Relaxed structures: GaSb/InP on InAs0.125P0.875(001)

Each layer is strained to the substrate's lattice, and an alloy is one quasirandom cell.

Bulk GaSb, strained in its (001) plane (GaSb), relaxed in r2SCAN+rVV10:
{"group": "I-4m2", "cell": {"a": 4.179, "c": 6.281}, "sites": [["Ga", "2a", 0, 0, 0], ["Sb", "2d", 0, 0.5, 0.75]]}

A superlattice of the two layers (6 Ga, 6 In, 6 P and 6 Sb atoms), relaxed in r2SCAN:
24
Lattice="4.179 0 0 0 4.179 0 0 0 36.4257" pbc="T T T"
Ga 0 0 0.795
Sb 2.09 0 2.366
Ga 2.09 2.089 3.928
Sb 0 2.089 5.497
Ga 0 0 7.066
Sb 2.09 0 8.636
Ga 2.09 2.089 10.207
Sb 0 2.089 11.777
Ga 0 0 13.347
Sb 2.09 0 14.916
Ga 2.09 2.089 16.486
Sb 0 2.089 18.04
In 0 0 19.846
P 2.089 0 21.312
In 2.089 2.09 22.781
P 0 2.09 24.244
In 0 0 25.708
P 2.089 0 27.171
In 2.089 2.09 28.635
P 0 2.09 30.098
In 0 0 31.562
P 2.089 0 33.025
In 2.089 2.09 34.488
P 0 2.09 35.967
